Relaxed structures: P63/mmc Mg(0001) on Pnma CaSnO3(001)

10 cells of Mg(0001) on 2 of CaSnO3(001), with [1-100] along [100]; the film is strained by +4.4% and +0.4% in the plane and −1.1% along its normal. The learned potential PET-MAD placed the film on the substrate, for up to three pairs of terminations. DFT then relaxed up to 6 Å on each side of the interface, with the rest of the substrate held and the rest of the film rigid, and the same atoms of each slab alone.

The interface (Ca28Mg50O84Sn28), relaxed in r2SCAN+rVV10:
190
Lattice="5.6828 0 0 0 15.7708 0 0 0 44.8" pbc="T T F"
O 1.856 0.077 7.094
O 1.857 3.865 7.094
O 1.856 7.962 7.094
O 1.857 11.751 7.094
O 5.346 5.914 7.308
O 5.346 13.799 7.308
Ca 2.968 5.916 7.574
Ca 2.968 13.802 7.574
Ca 2.935 1.973 7.843
Ca 2.935 9.859 7.843
Sn 0.146 4.022 8.038
Sn 0.145 7.806 8.036
Sn 0.146 11.907 8.038
Sn 0.145 15.691 8.036
O 5.314 1.972 8.104
O 5.314 9.857 8.104
O 3.999 4.301 9.022
O 4.001 7.527 9.021
O 3.999 12.187 9.022
O 4.001 15.412 9.021
O 1.009 4.285 9.833
O 1.01 7.541 9.832
O 1.009 12.17 9.833
O 1.01 15.426 9.832
O 2.567 1.97 10.115
O 2.567 9.856 10.115
Sn 2.828 3.944 10.707
Ca 5.336 5.914 10.721
Sn 2.829 7.883 10.707
Sn 2.828 11.829 10.707
Ca 5.336 13.8 10.721
Sn 2.829 15.769 10.707
Ca 0.265 1.972 10.803
Ca 0.265 9.857 10.803
O 3.052 5.915 11.281
O 3.052 13.8 11.281
O 4.504 0.44 11.834
O 4.503 3.503 11.835
O 4.504 8.325 11.834
O 4.503 11.388 11.835
O 1.7 0.425 12.402
O 1.7 3.517 12.402
O 1.7 8.311 12.402
O 1.7 11.403 12.402
O 0.218 5.914 12.919
O 0.218 13.799 12.919
Ca 3.147 1.971 13.411
Ca 3.147 9.857 13.411
Sn 0 0 13.488
Sn 0 3.943 13.488
Sn 0 7.885 13.488
Sn 0 11.828 13.488
Ca 2.535 5.914 13.566
Ca 2.535 13.799 13.566
O 5.465 1.971 14.058
O 5.465 9.857 14.058
O 3.982 4.368 14.575
O 3.982 7.46 14.575
O 3.982 12.254 14.575
O 3.982 15.345 14.575
O 1.141 4.368 15.157
O 1.141 7.46 15.157
O 1.141 12.254 15.157
O 1.141 15.345 15.157
O 2.624 1.971 15.674
O 2.624 9.857 15.674
Sn 2.841 0 16.243
Sn 2.841 3.943 16.243
Ca 5.377 5.914 16.166
Sn 2.841 7.885 16.243
Sn 2.841 11.828 16.243
Ca 5.377 13.799 16.166
Ca 0.306 1.971 16.321
Ca 0.306 9.857 16.321
O 3.059 5.914 16.813
O 3.059 13.799 16.813
O 4.542 0.425 17.33
O 4.542 3.517 17.33
O 4.542 8.311 17.33
O 4.542 11.403 17.33
O 1.7 0.425 17.912
O 1.7 3.517 17.912
O 1.7 8.311 17.912
O 1.7 11.403 17.912
O 0.218 5.914 18.429
O 0.218 13.799 18.429
Ca 3.147 1.971 18.921
Ca 3.147 9.857 18.921
Sn 0 0 18.998
Sn 0 3.943 18.998
Sn 0 7.885 18.998
Sn 0 11.828 18.998
Ca 2.535 5.914 19.076
Ca 2.535 13.799 19.076
O 5.465 1.971 19.568
O 5.465 9.857 19.568
O 3.982 4.368 20.085
O 3.982 7.46 20.085
O 3.982 12.254 20.085
O 3.982 15.345 20.085
O 1.114 4.353 20.686
O 1.129 7.484 20.693
O 1.124 12.239 20.689
O 1.111 15.348 20.683
O 2.573 1.969 21.164
O 2.608 9.855 21.218
Sn 2.818 0.012 21.721
Sn 2.833 3.921 21.72
Ca 5.384 5.921 21.652
Sn 2.857 7.891 21.746
Ca 5.373 13.794 21.663
Ca 0.247 1.964 21.838
Ca 0.278 9.891 21.821
Sn 2.837 11.836 21.766
O 3.098 5.903 22.223
O 3.075 13.81 22.306
O 4.433 0.431 22.93
O 4.455 3.483 22.922
O 4.548 8.344 22.902
O 4.499 11.386 22.935
O 1.675 0.435 23.415
O 1.692 11.369 23.433
O 1.721 3.592 23.454
O 1.825 8.137 23.543
O 0.227 5.864 23.894
O 0.319 13.844 23.87
Ca 3.147 9.85 24.35
Ca 2.52 5.807 24.364
Ca 2.988 1.981 24.481
Ca 2.573 14.118 24.5
Sn 5.645 0.045 24.591
Sn 5.654 3.895 24.597
Sn 0.027 7.819 24.613
Sn 0.047 11.913 24.599
O 2.889 0.245 26.332
O 2.582 12.973 26.44
O 2.883 3.31 26.458
O 2.56 6.467 26.497
O 3.966 9.749 26.515
Mg 0.187 9.744 27.2
Mg 3.623 4.973 27.315
Mg 3.285 8.103 27.342
Mg 1.109 0.243 27.376
O 0.036 1.816 27.429
Mg 3.803 1.768 27.38
Mg 1.099 3.386 27.401
Mg 3.274 11.363 27.368
Mg 3.643 14.421 27.367
Mg 0.802 6.487 27.472
Mg 0.829 12.947 27.458
Mg 4.498 6.578 29.983
Mg 1.575 8.158 29.997
Mg 1.572 11.248 29.991
Mg 4.505 12.81 29.986
Mg 4.571 0.202 30.087
Mg 1.773 1.805 30.132
Mg 4.573 3.419 30.085
Mg 1.711 4.958 30.079
Mg 4.403 9.695 30.11
Mg 1.72 14.439 30.07
Mg 0.679 0.234 32.6
Mg 3.521 1.812 32.6
Mg 0.679 3.389 32.6
Mg 3.521 4.966 32.6
Mg 0.679 6.543 32.6
Mg 3.521 8.12 32.6
Mg 0.679 9.697 32.6
Mg 3.521 11.274 32.6
Mg 0.679 12.851 32.6
Mg 3.521 14.428 32.6
Mg 4.512 0.23 35.166
Mg 1.671 1.807 35.166
Mg 4.512 3.384 35.166
Mg 1.671 4.962 35.166
Mg 4.512 6.539 35.166
Mg 1.671 8.116 35.166
Mg 4.512 9.693 35.166
Mg 1.671 11.27 35.166
Mg 4.512 12.847 35.166
Mg 1.671 14.424 35.166
Mg 0.681 0.234 37.748
Mg 3.523 1.811 37.748
Mg 0.681 3.388 37.748
Mg 3.523 4.965 37.748
Mg 0.681 6.542 37.748
Mg 3.523 8.12 37.748
Mg 0.681 9.697 37.748
Mg 3.523 11.274 37.748
Mg 0.681 12.851 37.748
Mg 3.523 14.428 37.748

The strained slab of P63/mmc Mg(0001) alone (Mg50), relaxed in r2SCAN+rVV10:
50
Lattice="5.6828 0 0 0 15.7708 0 0 0 24" pbc="T T F"
Mg 0.711 0.227 6.855
Mg 3.554 1.805 6.855
Mg 0.711 3.383 6.855
Mg 3.552 4.958 6.855
Mg 0.711 6.537 6.854
Mg 3.551 8.112 6.857
Mg 0.711 9.69 6.857
Mg 3.55 11.269 6.857
Mg 0.713 12.843 6.854
Mg 3.553 14.423 6.854
Mg 4.55 0.226 9.438
Mg 1.709 1.802 9.435
Mg 4.55 3.378 9.438
Mg 1.708 4.957 9.438
Mg 4.549 6.532 9.437
Mg 1.706 8.11 9.439
Mg 4.546 9.688 9.437
Mg 1.707 11.265 9.439
Mg 4.55 12.843 9.437
Mg 1.708 14.419 9.437
Mg 0.705 0.227 11.998
Mg 3.546 1.804 11.998
Mg 0.705 3.381 11.998
Mg 3.546 4.958 11.998
Mg 0.705 6.535 11.998
Mg 3.546 8.112 11.998
Mg 0.705 9.689 11.998
Mg 3.546 11.266 11.998
Mg 0.705 12.843 11.998
Mg 3.546 14.42 11.998
Mg 4.538 0.223 14.564
Mg 1.696 1.8 14.564
Mg 4.538 3.377 14.564
Mg 1.696 4.954 14.564
Mg 4.538 6.531 14.564
Mg 1.696 8.108 14.564
Mg 4.538 9.685 14.564
Mg 1.696 11.262 14.564
Mg 4.538 12.839 14.564
Mg 1.696 14.416 14.564
Mg 0.707 0.226 17.146
Mg 3.548 1.803 17.146
Mg 0.707 3.381 17.146
Mg 3.548 4.958 17.146
Mg 0.707 6.535 17.146
Mg 3.548 8.112 17.146
Mg 0.707 9.689 17.146
Mg 3.548 11.266 17.146
Mg 0.707 12.843 17.146
Mg 3.548 14.42 17.146
